Relaxed point defects in InSbTe3 (R3m)

Each is one defect in a periodic cell, named by the atoms that it adds and removes. Nearby atoms may have rearranged, and its site needn't be the most stable one. Unless it was free, the lattice is the bulk crystal's, which may come from another functional.

Te in place of one Sb atom (In19Sb18Te58, charge +1), relaxed in r2SCAN+rVV10:
95
Lattice="6.4149 8.6418 10.1391 4.2766 -9.8763 10.1391 10.6914 -1.2345 -10.1391" pbc="T T T"
Te 10.672 -3.723 -5.598
Te 8.519 0.01 -5.593
Te 12.831 0.006 -5.593
Sb 12.832 -4.945 -3.873
Sb 6.39 -1.239 -3.878
Te 10.676 -1.242 -3.883
Sb 12.823 2.478 -3.883
Te 10.688 -6.158 -1.873
Te 8.588 -2.438 -1.926
Te 12.795 -2.432 -1.925
Te 6.418 1.247 -1.873
Te 10.687 1.22 -1.918
Te 14.969 1.244 -1.872
In 12.849 -7.399 0.027
In 10.708 -3.707 0.018
In 0.023 -0.003 0.036
In 4.301 -0.008 0.027
In 8.571 0.004 0.019
In 12.855 0.009 0.021
In 10.708 3.743 0.034
In 14.98 3.705 0.026
In 6.378 -3.749 0.052
In 15.043 -3.737 0.058
Te 14.995 -8.632 1.519
Te 8.572 -4.918 1.523
Te 12.858 -4.914 1.518
Te 6.449 -1.261 1.508
Te 14.976 -1.251 1.523
Te 2.169 -1.241 1.525
Te 10.719 -1.231 1.507
Te 8.595 2.465 1.526
Te 12.836 2.476 1.52
Te 14.981 6.18 1.518
Te 10.734 -8.632 1.554
Te 4.303 2.444 1.562
Te 17.102 2.482 1.56
Te 6.411 -6.163 4.591
Te 10.667 -6.159 4.577
Te 14.953 -6.158 4.574
Te 4.27 -2.468 4.58
Te 8.543 -2.464 4.601
Te 12.804 -2.46 4.597
Te 17.085 -2.456 4.583
Te 6.417 1.234 4.585
Te 10.671 1.229 4.595
Te 14.934 1.23 4.575
Te 8.541 4.933 4.589
Te 12.792 4.932 4.577
Sb 8.538 -7.405 6.271
Sb 12.816 -7.394 6.256
Sb 6.4 -3.698 6.279
Sb 10.68 -3.708 6.273
Sb 14.961 -3.703 6.27
Sb 4.28 -0.001 6.263
Sb 8.545 -0.001 6.277
Sb 12.818 0.002 6.27
Sb 17.097 0.001 6.264
Sb 6.41 3.706 6.271
Sb 10.683 3.703 6.276
Sb 14.941 3.69 6.259
Te 6.417 -8.626 8.259
Te 4.262 -4.901 8.257
Te 8.553 -4.931 8.284
Te 12.836 -4.942 8.266
Te 17.102 -4.941 8.251
Te 6.4 -1.218 8.272
Te 10.697 -1.222 8.283
Te 14.977 -1.222 8.277
Te 19.24 -1.213 8.257
Te 8.552 2.485 8.287
Te 12.847 2.494 8.269
Te 6.419 6.186 8.262
Te 10.712 6.188 8.257
In 6.462 -6.191 10.182
In 10.714 -6.182 10.186
In 8.59 -2.484 10.191
In 12.856 -2.463 10.178
In 17.119 -2.453 10.169
In 6.43 1.235 10.188
In 10.696 1.215 10.191
In 14.993 1.234 10.19
In 8.549 4.924 10.183
Te 6.465 -3.726 11.701
Te 10.734 -3.711 11.687
Te 14.997 -3.686 11.687
Te 8.565 -0.014 11.69
Te 12.853 0.007 11.682
Te 10.679 3.685 11.699
Te 8.549 -4.933 14.722
Te 10.677 -1.23 14.727
Te 14.947 -1.225 14.724
Te 8.532 2.468 14.721
Sb 8.542 -2.464 16.403
Sb 12.819 -2.47 16.407
Sb 10.681 1.235 16.405

Sb in place of one Te atom (In19Sb20Te56, charge -1), relaxed in r2SCAN+rVV10:
95
Lattice="6.4149 8.6418 10.1391 4.2766 -9.8763 10.1391 10.6914 -1.2345 -10.1391" pbc="T T T"
In 10.708 -1.24 -10.096
Te 10.677 -3.717 -5.572
Te 8.518 0 -5.574
Te 12.819 0.01 -5.575
Sb 12.816 -4.939 -3.874
Sb 6.4 -1.243 -3.875
Sb 10.673 -1.233 -3.873
Sb 12.817 2.471 -3.882
Te 10.687 -6.164 -1.887
Te 8.562 -2.459 -1.902
Te 12.82 -2.449 -1.9
Te 6.416 1.246 -1.892
Te 10.682 1.242 -1.908
Te 14.964 1.244 -1.887
In 12.854 -7.424 0.016
In 14.984 -3.764 0.037
In 6.356 -3.667 0.025
In 10.694 -3.709 0.018
In 4.267 0.003 0.018
In 8.572 0.007 0.006
In 12.849 -0.002 0.014
In 10.775 3.737 0.033
In 14.994 3.714 0.017
Te 10.701 -8.626 1.528
Te 14.987 -8.64 1.546
Te 12.816 -4.956 1.535
Te 8.528 -4.914 1.499
Te 14.985 -1.265 1.509
Te 6.431 -1.193 1.53
Te 10.708 -1.234 1.512
Te 12.879 2.448 1.542
Te 4.312 2.479 1.523
Te 8.611 2.487 1.494
Te 17.118 2.457 1.532
Te 14.981 6.171 1.544
Te 2.156 -1.242 1.551
Te 6.38 -6.182 4.587
Te 10.645 -6.178 4.569
Te 14.95 -6.168 4.575
Te 4.254 -2.474 4.581
Te 8.521 -2.474 4.567
Te 12.818 -2.473 4.564
Te 17.099 -2.47 4.581
Te 6.402 1.243 4.576
Te 10.664 1.236 4.568
Te 14.956 1.221 4.576
Te 8.527 4.937 4.57
Te 12.803 4.936 4.573
Sb 8.535 -7.412 6.268
Sb 12.806 -7.414 6.252
Sb 6.399 -3.709 6.269
Sb 10.679 -3.71 6.253
Sb 14.953 -3.708 6.268
Sb 4.254 0.006 6.258
Sb 8.534 -0.009 6.266
Sb 12.809 0 6.258
Sb 17.097 -0.006 6.271
Sb 6.403 3.699 6.263
Sb 10.679 3.699 6.264
Sb 14.965 3.695 6.255
Te 12.808 -4.927 8.245
Te 12.827 2.462 8.247
Te 6.418 -8.633 8.283
Te 17.054 -4.956 8.291
Te 4.279 -4.871 8.294
Te 8.557 -4.918 8.253
Te 6.418 -1.215 8.256
Te 10.688 -1.229 8.256
Te 14.952 -1.227 8.264
Te 19.238 -1.225 8.283
Te 8.559 2.466 8.256
Te 6.417 6.179 8.284
Te 10.735 6.154 8.29
In 6.426 -6.192 10.151
In 10.722 -6.17 10.157
In 8.557 -2.477 10.159
In 12.853 -2.477 10.161
In 17.132 -2.462 10.165
In 6.424 1.227 10.163
In 10.703 1.233 10.16
In 14.975 1.245 10.163
In 8.549 4.946 10.155
Te 6.455 -3.729 11.683
Te 10.71 -3.698 11.667
Te 14.993 -3.679 11.691
Te 8.566 -0.01 11.67
Te 12.844 0.002 11.667
Te 10.676 3.692 11.682
Sb 10.663 -1.224 14.589
Te 8.552 -4.935 14.719
Te 14.935 -1.228 14.716
Te 8.531 2.452 14.726
Sb 8.623 -2.425 16.314
Sb 12.731 -2.429 16.294
Sb 10.671 1.138 16.325
